Relaxed point defects in ScTeCsSe (P-3m1)

Each is one defect in a periodic cell, named by the atoms that it adds and removes. Nearby atoms may have rearranged, and its site needn't be the most stable one. Unless it was free, the lattice is the bulk crystal's, which may come from another functional.

Te in place of one Sc atom (Cs14Sc13Se14Te15, charge -2, atomic moments summing to 0.6 μB), loosely relaxed in r2SCAN+rVV10:
56
Lattice="8.3156 7.2015 0 -2.0789 10.8022 0 0 0 17.0248" pbc="T T T"
Sc -2.078 10.796 0.011
Sc 2.072 10.779 0.01
Sc 4.147 14.412 0.006
Te 2.066 5.994 1.6
Te 4.186 9.605 1.65
Te 6.22 13.19 1.632
Te 0.018 2.405 1.678
Te 6.209 6.013 1.682
Te 0 9.577 1.686
Te 2.073 13.176 1.661
Cs 3.965 4.705 4.47
Cs -0.021 4.989 4.5
Cs 2.283 8.295 4.462
Cs 6.192 15.568 4.498
Cs 6.308 8.424 4.619
Cs -0.029 11.973 4.612
Cs 4.152 12.005 4.556
Se 0.015 2.81 7.025
Se 5.783 5.9 7.015
Se 0.445 9.439 7.013
Se 4.18 9.649 7.103
Se 2.094 13.217 7.099
Se 6.197 13.259 7.1
Se 2.045 6.024 7.15
Te 6.277 17.648 7.291
Sc 6.237 10.789 8.54
Sc 2.09 3.621 8.563
Sc -0.026 7.146 8.595
Sc 4.096 7.306 8.614
Sc 2.121 10.924 8.596
Sc 4.182 14.407 8.582
Se 0.022 4.797 10.005
Se 4.155 4.858 9.99
Se 2.025 8.423 10.012
Se 6.04 8.551 9.994
Se 4.187 12.032 9.963
Se 0.214 12.133 9.991
Se 6.221 15.321 10.047
Cs 0.022 2.323 12.39
Cs 6.293 6.066 12.389
Cs -0.087 9.645 12.4
Cs 2.088 6.008 12.515
Cs 4.047 9.671 12.537
Cs 2.184 13.283 12.531
Cs 6.247 13.063 12.57
Te 0.026 4.767 15.348
Te 6.251 8.4 15.339
Te 0.01 11.981 15.348
Te 6.22 15.602 15.347
Te 4.18 4.818 15.353
Te 2.049 8.401 15.351
Te 4.155 11.994 15.403
Sc 2.096 3.576 17.002
Sc -0.024 7.192 16.997
Sc 4.158 7.215 16.999
Sc 6.262 10.787 17.012

Cs in place of one Se atom (Cs15Sc14Se13Te14, charge +1), relaxed in r2SCAN+rVV10:
56
Lattice="8.3156 7.2015 0 -2.0789 10.8022 0 0 0 17.0248" pbc="T T T"
Sc 2.094 3.598 -0.001
Sc 6.223 10.8 -0.001
Sc 6.236 17.973 0.008
Te 6.224 5.95 1.605
Te 2.126 6.022 1.633
Te 4.113 9.616 1.642
Te 2.104 13.204 1.614
Te 6.198 13.217 1.599
Te -0.001 2.396 1.728
Te -0.007 9.54 1.653
Cs 0.003 5.03 4.241
Cs 6.07 8.28 4.263
Cs 0.154 11.89 4.291
Cs 4.182 4.774 4.46
Cs 2.079 8.386 4.522
Cs 4.154 12.026 4.465
Cs 6.192 15.547 4.457
Cs -0.029 2.503 6.947
Se 2.117 5.905 7.083
Se 6.314 6.007 7.063
Se -0.088 9.552 7.059
Se 4.163 9.638 7.052
Se 6.241 13.079 7.095
Se 2.043 13.224 7.062
Sc 0.057 7.095 8.488
Sc 4.217 7.293 8.487
Sc 1.976 10.787 8.491
Sc 4.146 14.38 8.493
Sc 5.771 11.019 8.738
Sc 6.257 17.495 8.744
Sc 2.523 3.81 8.751
Se 0.016 4.669 9.807
Se 6.362 8.482 9.754
Se -0.142 12.053 9.766
Se 2.093 8.396 9.9
Se 4.374 4.954 10.065
Se 3.905 12.09 10.09
Se 6.281 15.35 10.073
Cs -0.002 2.387 12.512
Cs 2.011 6.011 12.509
Cs 4.194 9.499 12.515
Cs 0.066 9.65 12.513
Cs 6.337 6.076 12.604
Cs 6.258 13.068 12.611
Cs 1.947 13.232 12.611
Te 4.148 4.823 15.318
Te 2.081 8.392 15.321
Te 4.132 11.956 15.316
Te 6.271 15.586 15.319
Te 0.017 4.759 15.371
Te 6.267 8.416 15.374
Te -0.035 11.991 15.375
Sc 4.152 14.388 16.925
Sc 0.016 7.174 16.982
Sc 4.17 7.221 16.981
Sc 2.047 10.785 16.991

Cs in place of one Se atom (Cs15Sc14Se13Te14, charge +3), relaxed in r2SCAN+rVV10:
56
Lattice="8.3156 7.2015 0 -2.0789 10.8022 0 0 0 17.0248" pbc="T T T"
Sc 2.094 3.6 0.004
Sc 6.222 10.802 0.005
Sc 6.234 17.976 0.003
Te 6.225 5.949 1.594
Te 2.126 6.022 1.634
Te -0.009 9.536 1.633
Te 4.104 9.625 1.627
Te 2.117 13.214 1.597
Te 6.199 13.222 1.598
Te -0.003 2.392 1.722
Cs -0.009 5.022 4.19
Cs 6.03 8.272 4.184
Cs 0.201 11.884 4.185
Cs 4.191 4.771 4.38
Cs 2.075 8.391 4.43
Cs 4.155 12.029 4.378
Cs 6.196 15.573 4.378
Cs -0.004 2.381 6.846
Se 2.148 5.923 7.092
Se 6.331 6.006 7.113
Se -0.094 9.562 7.095
Se 4.17 9.676 7.101
Se 6.202 13.092 7.119
Se 2.011 13.264 7.113
Sc 0.087 7.066 8.5
Sc 4.23 7.315 8.497
Sc 1.927 10.782 8.495
Sc 4.155 14.385 8.475
Sc 2.494 3.853 8.775
Sc 5.795 11.021 8.77
Sc 6.255 17.495 8.776
Se 0.021 4.636 9.745
Se 6.372 8.482 9.741
Se -0.14 12.053 9.753
Se 2.081 8.386 9.866
Se 4.376 4.95 10.049
Se 6.275 15.319 10.049
Se 3.908 12.093 10.054
Cs 0 2.391 12.595
Cs 2.003 6.007 12.604
Cs 4.182 9.51 12.599
Cs 0.056 9.647 12.602
Cs 6.323 6.059 12.682
Cs 6.259 13.082 12.682
Cs 1.977 13.225 12.681
Te 4.142 4.823 15.326
Te 2.081 8.392 15.327
Te 4.136 11.955 15.329
Te 6.278 15.589 15.33
Te 0.016 4.754 15.386
Te 6.267 8.421 15.381
Te -0.038 12 15.38
Sc 4.157 14.391 16.92
Sc 0.019 7.168 16.984
Sc 4.169 7.221 16.981
Sc 2.042 10.79 16.985

Cs in place of one Se atom (Cs15Sc14Se13Te14, charge +2, atomic moments summing to 0.6 μB), relaxed in r2SCAN+rVV10:
56
Lattice="8.3156 7.2015 0 -2.0789 10.8022 0 0 0 17.0248" pbc="T T T"
Sc 2.094 3.599 -0.002
Sc 6.222 10.801 0.001
Sc 6.235 17.972 0.007
Te 6.225 5.95 1.602
Te 2.125 6.02 1.632
Te -0.008 9.537 1.643
Te 4.111 9.619 1.636
Te 2.108 13.208 1.604
Te 6.198 13.218 1.597
Te 0 2.394 1.722
Cs -0.004 5.033 4.211
Cs 6.056 8.279 4.229
Cs 0.173 11.885 4.232
Cs 4.186 4.774 4.417
Cs 4.152 12.031 4.421
Cs 6.192 15.554 4.417
Cs 2.079 8.387 4.474
Cs -0.002 2.456 6.898
Se 2.134 5.913 7.087
Se 6.322 6.016 7.082
Se -0.094 9.557 7.073
Se 4.166 9.66 7.076
Se 6.232 13.078 7.106
Se 2.018 13.236 7.079
Sc 0.065 7.075 8.496
Sc 4.222 7.303 8.494
Sc 1.948 10.788 8.491
Sc 4.14 14.384 8.484
Sc 2.515 3.83 8.768
Sc 5.785 11.019 8.758
Sc 6.254 17.492 8.752
Se 6.369 8.483 9.745
Se 0.018 4.65 9.783
Se -0.144 12.048 9.764
Se 2.089 8.392 9.881
Se 4.377 4.961 10.062
Se 3.905 12.086 10.075
Se 6.284 15.34 10.064
Cs -0.001 2.387 12.557
Cs 2.004 6.014 12.556
Cs 6.335 6.069 12.641
Cs 4.188 9.501 12.56
Cs 0.066 9.647 12.557
Cs 6.258 13.077 12.646
Cs 1.959 13.231 12.646
Te 4.146 4.825 15.32
Te 2.081 8.392 15.326
Te 4.131 11.955 15.322
Te 6.275 15.586 15.327
Te 0.016 4.758 15.377
Te 6.266 8.417 15.38
Te -0.037 11.992 15.38
Sc 4.153 14.39 16.923
Sc 0.018 7.171 16.984
Sc 4.17 7.22 16.983
Sc 2.046 10.785 16.99

Cs in place of one Te atom (Cs15Sc14Se14Te13, charge +3), relaxed in r2SCAN+rVV10:
56
Lattice="8.3156 7.2015 0 -2.0789 10.8022 0 0 0 17.0248" pbc="T T T"
Sc 0.058 7.127 0.046
Sc 4.192 7.27 0.048
Sc 1.983 10.777 0.051
Sc 4.155 14.386 0.079
Te 2.089 5.89 1.681
Te 6.332 6.058 1.67
Te -0.094 9.628 1.69
Te 4.224 9.647 1.679
Te 6.243 13.068 1.661
Te 1.968 13.24 1.672
Cs -0.004 2.397 1.814
Cs 2.076 8.39 4.545
Cs 4.202 4.803 4.601
Cs 4.123 12.028 4.603
Cs 6.215 15.546 4.604
Cs 0.001 4.902 4.745
Cs 6.138 8.341 4.745
Cs 0.086 11.938 4.747
Se -0.006 2.392 7.08
Se 2.101 6.014 7.125
Se 0 9.561 7.123
Se 4.123 9.606 7.125
Se 6.236 5.976 7.152
Se 2.088 13.209 7.15
Se 6.215 13.199 7.151
Sc 2.089 3.608 8.527
Sc 0.012 7.193 8.549
Sc 4.151 7.208 8.549
Sc 2.069 10.784 8.548
Sc 6.218 10.8 8.526
Sc 6.24 17.976 8.527
Sc 4.156 14.395 8.563
Se 0.017 4.776 9.909
Se 4.154 4.823 9.95
Se 6.249 8.419 9.909
Se -0.025 11.991 9.908
Se 4.134 11.976 9.95
Se 6.266 15.583 9.95
Se 2.081 8.394 9.954
Cs 6.338 6.062 12.399
Cs 6.245 13.076 12.403
Cs 1.969 13.245 12.4
Cs 0.001 2.394 12.45
Cs 2.028 6.007 12.495
Cs 4.172 9.54 12.493
Cs 0.037 9.631 12.494
Te 3.9 12.106 15.249
Te 4.394 4.948 15.253
Te 6.261 15.316 15.259
Te 2.08 8.391 15.427
Te 0.004 4.683 15.498
Te 6.333 8.442 15.488
Te -0.097 12.044 15.487
Sc 2.445 3.808 16.736
Sc 5.856 10.987 16.736
Sc 6.251 17.569 16.743

Cs in place of one Te atom (Cs15Sc14Se14Te13, charge +2, atomic moments summing to 0.6 μB), relaxed in r2SCAN+rVV10:
56
Lattice="8.3156 7.2015 0 -2.0789 10.8022 0 0 0 17.0248" pbc="T T T"
Sc 0.042 7.132 0.046
Sc 4.184 7.26 0.05
Sc 1.998 10.783 0.052
Sc 4.139 14.39 0.064
Cs 0.002 2.42 1.739
Te 2.084 5.885 1.689
Te 6.33 6.058 1.685
Te -0.098 9.628 1.699
Te 4.215 9.636 1.703
Te 6.254 13.063 1.676
Te 1.978 13.224 1.696
Cs 2.072 8.387 4.497
Cs 4.199 4.804 4.555
Cs 4.124 12.026 4.555
Cs 6.214 15.536 4.559
Cs 0.002 4.903 4.716
Cs 6.145 8.343 4.714
Cs 0.08 11.934 4.714
Se -0.005 2.394 7.082
Se 2.1 6.013 7.121
Se 6.235 5.975 7.146
Se -0.001 9.56 7.119
Se 4.124 9.604 7.118
Se 2.086 13.206 7.144
Se 6.214 13.198 7.148
Sc 2.091 3.609 8.529
Sc 4.149 7.207 8.549
Sc 2.071 10.782 8.548
Sc 6.215 10.801 8.528
Sc 6.241 17.976 8.527
Sc 0.013 7.192 8.552
Sc 4.153 14.394 8.561
Se 0.017 4.775 9.917
Se 6.248 8.418 9.913
Se -0.024 11.99 9.913
Se 4.157 4.824 9.956
Se 2.08 8.393 9.96
Se 4.132 11.975 9.957
Se 6.265 15.582 9.954
Cs 6.348 6.068 12.439
Cs 6.242 13.071 12.444
Cs 1.964 13.255 12.439
Cs -0.003 2.398 12.5
Cs 2.021 6.012 12.548
Cs 4.171 9.532 12.541
Cs 0.05 9.632 12.54
Te 4.394 4.965 15.23
Te 3.898 12.111 15.228
Te 6.273 15.322 15.236
Te 2.086 8.396 15.415
Te 0.002 4.686 15.492
Te 6.332 8.451 15.493
Te -0.1 12.043 15.482
Sc 2.478 3.798 16.744
Sc 6.249 17.555 16.744
Sc 5.834 10.995 16.754

Sc in place of one Se atom (Cs14Sc15Se13Te14, charge +1, atomic moments summing to 1 μB), loosely relaxed in r2SCAN+rVV10:
56
Lattice="8.3156 7.2015 0 -2.0789 10.8022 0 0 0 17.0248" pbc="T T T"
Sc 4.17 7.197 0.001
Sc 2.084 10.799 0.021
Te 0.003 2.381 1.617
Te 2.074 5.963 1.592
Te 6.274 13.179 1.6
Te 6.247 5.994 1.664
Te -0.025 9.591 1.651
Te 4.167 9.58 1.661
Te 2.075 13.194 1.656
Cs 0.043 4.736 4.323
Cs 1.942 8.254 4.323
Cs 4.142 4.798 4.421
Cs 4.188 11.98 4.392
Cs 6.202 15.446 4.446
Cs 6.25 8.39 4.467
Cs -0.016 11.98 4.482
Se 3.757 9.454 6.863
Se 6.239 5.888 7
Se -0.081 9.444 6.977
Se 2.232 13.172 7.002
Se 2.053 5.839 7.076
Se 6.411 12.809 7.257
Sc -0.179 3.35 8.272
Sc 4.138 7.181 8.426
Sc 1.793 10.778 8.415
Sc 6.21 17.672 8.428
Sc 5.238 10.756 8.472
Sc 4.265 14.36 8.521
Sc 2.722 3.727 8.62
Sc 0.135 7.136 8.596
Se 6.358 8.593 9.525
Se -0.277 12.171 9.623
Se 2.115 8.461 9.902
Se 4.496 4.983 10.024
Se 6.301 15.504 9.968
Se 3.77 12.097 10.08
Se 0.398 4.94 10.195
Cs 0.068 9.642 12.507
Cs 4.216 9.596 12.541
Cs 6.227 13.166 12.533
Cs -0.016 2.398 12.573
Cs 6.401 6.088 12.595
Cs 1.903 13.31 12.631
Cs 2.283 6.142 12.663
Te 0.038 4.789 15.31
Te 4.134 11.994 15.344
Te 6.265 15.579 15.332
Te 4.226 4.808 15.367
Te 2.11 8.439 15.37
Te 6.243 8.392 15.37
Te -0.006 11.966 15.37
Sc 2.096 3.576 16.98
Sc 0.025 7.2 16.973
Sc 6.243 10.797 16.982
Sc 4.178 14.389 17.014
Sc 6.234 17.97 17.013

Sc in place of one Se atom (Cs14Sc15Se13Te14, charge +3, atomic moments summing to 1.2 μB), relaxed in r2SCAN+rVV10:
56
Lattice="8.3156 7.2015 0 -2.0789 10.8022 0 0 0 17.0248" pbc="T T T"
Sc 4.182 7.212 0.012
Sc 2.088 10.806 0.021
Te 0.01 2.377 1.61
Te 2.086 5.957 1.581
Te -0.029 9.597 1.637
Te 2.089 13.192 1.648
Te 6.29 13.175 1.591
Te 6.261 6.002 1.664
Te 4.178 9.599 1.663
Cs 1.943 8.279 4.234
Cs 0.059 4.744 4.286
Cs 4.156 4.8 4.334
Cs 4.199 12.009 4.33
Cs 6.205 15.459 4.345
Cs 6.254 8.414 4.397
Cs -0.002 11.986 4.402
Se 3.712 9.494 6.852
Se 6.243 5.898 7.026
Se -0.099 9.417 7.009
Se 2.231 13.205 7.043
Se 2.101 5.907 7.057
Se 6.469 12.655 7.328
Sc -0.26 3.319 8.342
Sc 4.113 7.193 8.368
Sc 1.728 10.802 8.397
Sc 6.216 17.581 8.445
Sc 5.121 10.757 8.502
Sc 4.182 14.38 8.538
Sc 2.659 3.796 8.622
Sc 0.201 7.136 8.613
Se 6.339 8.636 9.474
Se -0.35 12.185 9.55
Se 2.144 8.47 9.878
Se 6.306 15.433 9.926
Se 4.479 4.998 9.999
Se 3.675 12.086 10.071
Se 0.544 4.917 10.164
Cs 0.003 2.375 12.641
Cs 0.076 9.628 12.592
Cs 4.213 9.592 12.634
Cs 6.254 13.11 12.587
Cs 6.391 6.053 12.675
Cs 2.312 6.154 12.746
Cs 1.907 13.332 12.708
Te 0.059 4.784 15.317
Te 6.274 15.566 15.331
Te 4.236 4.814 15.396
Te 2.116 8.45 15.388
Te 6.251 8.395 15.369
Te -0.005 11.966 15.374
Te 4.143 12.001 15.351
Sc 2.106 3.569 16.985
Sc 0.035 7.198 16.973
Sc 6.256 10.796 16.979
Sc 4.194 14.392 17.021
Sc 6.236 17.967 17.003

Sc in place of one Se atom (Cs14Sc15Se13Te14, charge -1), loosely relaxed in r2SCAN+rVV10:
56
Lattice="8.3156 7.2015 0 -2.0789 10.8022 0 0 0 17.0248" pbc="T T T"
Sc 6.228 17.993 -0.001
Te 2.075 6.003 1.636
Te 6.223 5.996 1.634
Te -0.003 9.594 1.64
Te 4.155 9.605 1.633
Te 2.085 13.198 1.622
Te 6.231 13.21 1.624
Te 0.001 2.403 1.661
Cs 2.092 8.39 4.444
Cs 0.004 4.84 4.523
Cs 4.132 4.776 4.468
Cs 6.223 8.397 4.545
Cs 0.032 11.963 4.517
Cs 4.177 12.017 4.475
Cs 6.199 15.604 4.465
Se 6.184 5.91 7.045
Se 2.165 6.081 7.04
Se 0.016 9.454 7.011
Se 4.052 9.647 7.036
Se 2.136 13.208 7.067
Se 6.195 13.244 7.077
Sc 0.039 2.386 8.06
Sc 2.511 3.883 8.542
Sc 0.025 7.124 8.5
Sc 4.188 7.284 8.492
Sc 1.976 10.785 8.483
Sc 4.162 14.423 8.527
Sc 6.242 17.484 8.497
Sc 5.775 11.038 8.561
Se 0.028 4.638 9.735
Se 6.394 8.48 9.691
Se -0.156 12.056 9.715
Se 2.068 8.411 9.932
Se 4.32 4.985 10.077
Se 3.914 12.058 10.065
Se 6.294 15.385 10.082
Cs -0.001 2.397 12.486
Cs 1.993 6.009 12.47
Cs 6.374 6.102 12.536
Cs 4.208 9.52 12.464
Cs 0.037 9.684 12.467
Cs 6.249 13.058 12.544
Cs 1.955 13.264 12.55
Te 4.16 4.83 15.322
Te 2.078 8.406 15.326
Te 4.138 11.99 15.333
Te 6.254 15.592 15.327
Te 0.015 4.786 15.361
Te 6.246 8.419 15.36
Te -0.017 11.997 15.368
Sc 2.088 3.6 17.017
Sc 0.004 7.2 16.997
Sc 4.153 7.207 17.001
Sc 2.075 10.79 17.005
Sc 6.236 10.807 17.017
Sc 4.156 14.405 16.981

Sc in place of one Se atom (Cs14Sc15Se13Te14, charge +2, atomic moments summing to 0.4 μB), relaxed in r2SCAN+rVV10:
56
Lattice="8.3156 7.2015 0 -2.0789 10.8022 0 0 0 17.0248" pbc="T T T"
Sc 4.171 7.203 0.007
Sc 2.086 10.799 0.024
Te 0.003 2.382 1.613
Te 2.073 5.961 1.583
Te -0.029 9.592 1.644
Te 6.281 13.181 1.604
Te 6.251 5.995 1.656
Te 4.171 9.585 1.669
Te 2.077 13.193 1.651
Cs 0.036 4.737 4.29
Cs 1.941 8.264 4.284
Cs 4.196 11.982 4.349
Cs 4.143 4.804 4.382
Cs 6.249 8.396 4.427
Cs -0.012 11.983 4.442
Cs 6.203 15.453 4.4
Se 3.742 9.46 6.867
Se 6.23 5.895 7.02
Se -0.08 9.453 7.005
Se 2.242 13.186 7.021
Se 2.054 5.849 7.084
Se 6.415 12.805 7.283
Sc -0.203 3.366 8.283
Sc 4.138 7.178 8.409
Sc 1.789 10.782 8.406
Sc 6.201 17.656 8.433
Sc 5.228 10.752 8.474
Sc 4.25 14.355 8.523
Sc 2.699 3.736 8.634
Sc 0.146 7.134 8.603
Se 6.36 8.599 9.513
Se -0.297 12.167 9.588
Se 2.129 8.454 9.884
Se 6.297 15.48 9.94
Se 4.499 4.98 10.008
Se 3.738 12.088 10.061
Se 0.432 4.942 10.187
Cs -0.004 2.386 12.604
Cs 6.398 6.074 12.636
Cs 0.071 9.631 12.552
Cs 4.216 9.6 12.587
Cs 6.227 13.154 12.557
Cs 2.289 6.142 12.7
Cs 1.914 13.307 12.67
Te 0.044 4.789 15.316
Te 4.135 11.996 15.349
Te 6.268 15.579 15.333
Te 4.23 4.806 15.384
Te 2.111 8.439 15.378
Te 6.244 8.392 15.373
Te -0.002 11.966 15.375
Sc 2.096 3.574 16.982
Sc 0.025 7.199 16.972
Sc 6.245 10.799 16.984
Sc 4.187 14.386 17.017
Sc 6.236 17.972 17.009

Sc in place of one Te atom (Cs14Sc15Se14Te13, charge +1, atomic moments summing to 1.7 μB), relaxed in r2SCAN+rVV10:
56
Lattice="8.3156 7.2015 0 -2.0789 10.8022 0 0 0 17.0248" pbc="T T T"
Sc 0.042 7.161 0.043
Sc 4.159 14.396 0.018
Sc 4.181 7.265 0.053
Sc 1.999 10.792 0.078
Sc 0 2.411 0.672
Te 2.082 5.988 1.721
Te 6.247 5.996 1.714
Te 4.151 9.618 1.73
Te 2.072 13.238 1.711
Te 6.235 13.181 1.687
Te -0.025 9.572 1.758
Cs -0.008 4.765 4.518
Cs 6.28 8.421 4.513
Cs -0.037 12.029 4.511
Cs 4.167 4.816 4.559
Cs 2.084 8.396 4.551
Cs 4.14 12.017 4.552
Cs 6.222 15.566 4.558
Se -0.002 2.404 7.116
Se 2.072 6.003 7.114
Se 6.237 6.004 7.124
Se -0.001 9.601 7.104
Se 4.158 9.604 7.11
Se 2.072 13.208 7.121
Se 6.232 13.196 7.128
Sc 2.081 3.61 8.524
Sc 0.007 7.202 8.535
Sc 4.155 7.212 8.533
Sc -2.071 10.794 8.52
Sc 2.078 10.799 8.528
Sc 6.229 10.805 8.527
Sc 4.156 14.402 8.542
Se 0.016 4.79 9.936
Se 6.247 8.421 9.928
Se -0.014 11.997 9.925
Se 4.166 4.833 9.954
Se 2.082 8.408 9.953
Se 4.13 11.993 9.959
Se 6.264 15.588 9.953
Cs 0.004 2.396 12.537
Cs 6.364 6.072 12.468
Cs 6.233 13.075 12.475
Cs 1.949 13.277 12.468
Cs 2.017 6.023 12.555
Cs 4.187 9.538 12.56
Cs 0.05 9.659 12.562
Te 4.371 4.977 15.226
Te 3.884 12.094 15.229
Te 6.282 15.357 15.233
Te 2.077 8.407 15.401
Te 0.003 4.682 15.538
Te 6.35 8.458 15.547
Te -0.118 12.061 15.551
Sc 2.471 3.841 16.891
Sc 5.835 11.016 16.88
Sc 6.254 17.548 16.929

Sc in place of one Te atom (Cs14Sc15Se14Te13, charge +3, atomic moments summing to 1.2 μB), relaxed in r2SCAN+rVV10:
56
Lattice="8.3156 7.2015 0 -2.0789 10.8022 0 0 0 17.0248" pbc="T T T"
Sc 4.267 14.38 0.047
Sc 4.159 7.198 0.104
Sc 1.873 10.773 0.105
Sc 6.227 17.75 0.192
Sc -0.046 3.177 0.551
Te 1.974 5.681 1.639
Te 6.381 12.848 1.606
Te 2.118 13.228 1.681
Te 6.205 5.927 1.795
Te -0.024 9.479 1.821
Te 3.989 9.526 1.791
Cs 4.136 4.78 4.641
Cs 2.071 8.272 4.647
Cs 6.3 8.417 4.568
Cs -0.02 12.007 4.56
Cs 4.135 12.01 4.615
Cs 6.211 15.48 4.604
Cs 0.003 4.773 4.724
Se 0.012 2.396 7.119
Se 6.245 6.001 7.094
Se 0.002 9.586 7.081
Se 4.164 9.602 7.093
Se 2.073 13.197 7.128
Se 6.238 13.183 7.147
Se 2.08 5.978 7.161
Sc 2.084 3.592 8.541
Sc 0.015 7.198 8.549
Sc 4.18 7.222 8.52
Sc -2.06 10.78 8.49
Sc 2.082 10.79 8.517
Sc 6.231 10.804 8.539
Sc 4.16 14.399 8.532
Se 4.201 4.837 9.934
Se 2.094 8.419 9.939
Se 6.249 8.415 9.903
Se -0.015 11.972 9.917
Se 6.277 15.601 9.927
Se 0.01 4.796 9.963
Se 4.14 11.995 9.958
Cs -0.016 2.392 12.433
Cs 2.106 6.055 12.439
Cs 6.432 6.099 12.377
Cs 1.924 13.297 12.359
Cs 0.06 9.636 12.521
Cs 4.209 9.559 12.48
Cs 6.197 13.215 12.464
Te 4.538 5.05 15.199
Te 3.776 12.143 15.198
Te 0.066 4.781 15.295
Te 2.109 8.401 15.427
Te 6.29 15.552 15.405
Te -0.221 12.09 15.6
Te 6.381 8.484 15.656
Sc 2.701 3.758 16.687
Sc 5.463 10.84 16.844
Sc 0.06 7.16 17.005

Sc in place of one Te atom (Cs14Sc15Se14Te13, charge +5), loosely relaxed in r2SCAN+rVV10:
56
Lattice="8.3156 7.2015 0 -2.0789 10.8022 0 0 0 17.0248" pbc="T T T"
Sc 2.565 3.779 0.073
Sc 7.368 8.988 0.145
Sc 4.118 14.571 0.06
Sc 0.252 6.869 0.305
Sc 2.128 10.792 0.285
Te 6.661 6.452 1.366
Te 4.741 9.809 1.523
Te 6.154 13.325 1.759
Te 2.432 5.985 1.86
Te 2.18 13.254 1.864
Te 0.358 9.359 2.066
Cs 0.017 4.816 4.665
Cs 4.289 4.799 4.738
Cs 4.158 11.943 4.719
Cs -0.038 12.03 4.684
Cs 6.191 15.615 4.701
Cs 2.286 8.343 4.807
Cs 6.257 8.4 4.774
Se -0.021 2.405 7.149
Se 2.089 5.971 7.128
Se -0.022 9.594 7.086
Se 2.053 13.203 7.113
Se 6.222 13.192 7.118
Se 6.232 6.039 7.193
Se 4.192 9.601 7.198
Sc 2.079 3.613 8.513
Sc -0.02 7.182 8.501
Sc 2.027 10.793 8.498
Sc 4.146 14.409 8.54
Sc 4.148 7.217 8.597
Sc 8.306 7.194 8.561
Sc 6.24 10.807 8.556
Se 0.032 4.791 9.924
Se 4.146 4.845 9.947
Se 1.996 8.388 9.905
Se -0.021 11.977 9.907
Se 4.078 12.034 9.886
Se 6.246 15.559 9.941
Se 6.227 8.436 10.005
Cs 3.881 9.702 12.271
Cs 6.173 12.959 12.265
Cs 1.902 13.33 12.27
Cs 0.048 2.408 12.379
Cs 6.311 5.991 12.392
Cs 1.991 6.077 12.448
Cs -0.071 9.626 12.42
Te 5.857 8.781 15
Te 3.473 12.227 15.216
Te 4.293 5.004 15.304
Te 6.344 14.869 15.253
Te 1.884 8.483 15.526
Te 0.124 4.419 15.774
Te -0.347 12.003 15.913
Sc 5.74 11.629 16.517
Sc 4.13 7.39 16.942
Sc -1.317 9.681 16.984

Sc in place of one Te atom (Cs14Sc15Se14Te13, charge +2, atomic moments summing to 1.9 μB), loosely relaxed in r2SCAN+rVV10:
56
Lattice="8.3156 7.2015 0 -2.0789 10.8022 0 0 0 17.0248" pbc="T T T"
Sc 0.05 7.146 0.028
Sc 4.179 14.386 0.032
Sc 4.17 7.232 0.094
Sc 1.981 10.777 0.082
Sc 6.249 17.691 0.115
Sc -0.062 2.967 0.771
Te 6.324 12.966 1.638
Te 1.997 5.763 1.676
Te 4.177 9.618 1.687
Te 2.051 13.24 1.668
Te 6.214 5.94 1.778
Te 0.009 9.52 1.791
Cs -0.025 12.005 4.544
Cs 4.15 4.765 4.597
Cs 2.147 8.324 4.551
Cs 6.29 8.407 4.552
Cs 4.11 12.016 4.569
Cs 6.227 15.505 4.574
Cs -0.011 4.79 4.702
Se 0.009 2.397 7.116
Se 2.082 5.992 7.134
Se 6.244 5.997 7.097
Se 0.017 9.586 7.073
Se 4.164 9.605 7.092
Se 2.069 13.199 7.127
Se 6.222 13.187 7.143
Sc 2.082 3.599 8.537
Sc 0.014 7.201 8.536
Sc 4.178 7.22 8.524
Sc -2.057 10.776 8.501
Sc 2.081 10.788 8.523
Sc 6.222 10.801 8.538
Sc 4.152 14.402 8.543
Se 0.008 4.789 9.95
Se 4.185 4.844 9.946
Se 2.091 8.411 9.946
Se 6.254 8.411 9.912
Se -0.021 11.977 9.918
Se 6.277 15.596 9.934
Se 4.132 11.993 9.968
Cs 6.406 6.088 12.426
Cs 1.893 13.302 12.402
Cs -0.019 2.38 12.493
Cs 2.058 6.035 12.508
Cs 4.206 9.534 12.533
Cs 6.208 13.183 12.476
Cs 0.057 9.644 12.556
Te 4.449 5.034 15.213
Te 3.788 12.14 15.168
Te -0.032 4.721 15.413
Te 2.094 8.378 15.427
Te 6.285 15.482 15.392
Te 6.385 8.432 15.627
Te -0.174 12.033 15.59
Sc 2.521 3.782 16.7
Sc 5.74 10.986 16.675

Sc in place of one Te atom (Cs14Sc15Se14Te13, charge +4, atomic moments summing to 0.7 μB), relaxed in r2SCAN+rVV10:
56
Lattice="8.3156 7.2015 0 -2.0789 10.8022 0 0 0 17.0248" pbc="T T T"
Sc 5.189 10.787 0.005
Sc 4.26 14.346 0.029
Sc 6.192 17.555 0.016
Sc -0.11 3.474 0.248
Sc 4.146 7.192 0.182
Sc 1.789 10.779 0.151
Te 6.425 12.79 1.531
Te 1.95 5.615 1.628
Te 2.171 13.209 1.709
Te 6.245 5.916 1.783
Te -0.129 9.46 1.793
Te 3.817 9.437 1.945
Cs 6.275 8.401 4.648
Cs 0.011 11.986 4.645
Cs 4.132 4.809 4.663
Cs 1.953 8.245 4.725
Cs 4.177 12.018 4.654
Cs 6.196 15.466 4.66
Cs -0.003 4.76 4.762
Se 0.012 2.386 7.144
Se 6.253 5.995 7.108
Se -0.02 9.59 7.116
Se 4.157 9.594 7.085
Se 2.08 13.2 7.122
Se 2.082 5.962 7.182
Se 6.255 13.176 7.167
Sc 4.185 7.22 8.506
Sc -2.061 10.776 8.511
Sc 2.081 10.803 8.51
Sc 6.232 10.798 8.541
Sc 4.17 14.391 8.536
Sc 2.092 3.581 8.55
Sc 0.019 7.19 8.566
Se 4.226 4.824 9.904
Se 2.109 8.442 9.904
Se 6.244 8.417 9.901
Se -0.011 11.975 9.921
Se 4.13 11.99 9.937
Se 6.285 15.585 9.935
Se 0.032 4.786 9.971
Cs 2.252 6.131 12.331
Cs 6.424 6.098 12.333
Cs -0.018 2.371 12.411
Cs 6.191 13.155 12.397
Cs 1.92 13.319 12.353
Cs 0.094 9.634 12.473
Cs 4.231 9.593 12.451
Te 0.328 4.953 15.086
Te 4.591 5.124 15.222
Te 3.71 12.139 15.22
Te 6.323 15.416 15.312
Te 2.194 8.466 15.459
Te -0.31 12.124 15.685
Te 6.403 8.617 15.824
Sc 2.79 3.749 16.686
Sc 0.137 7.172 16.968
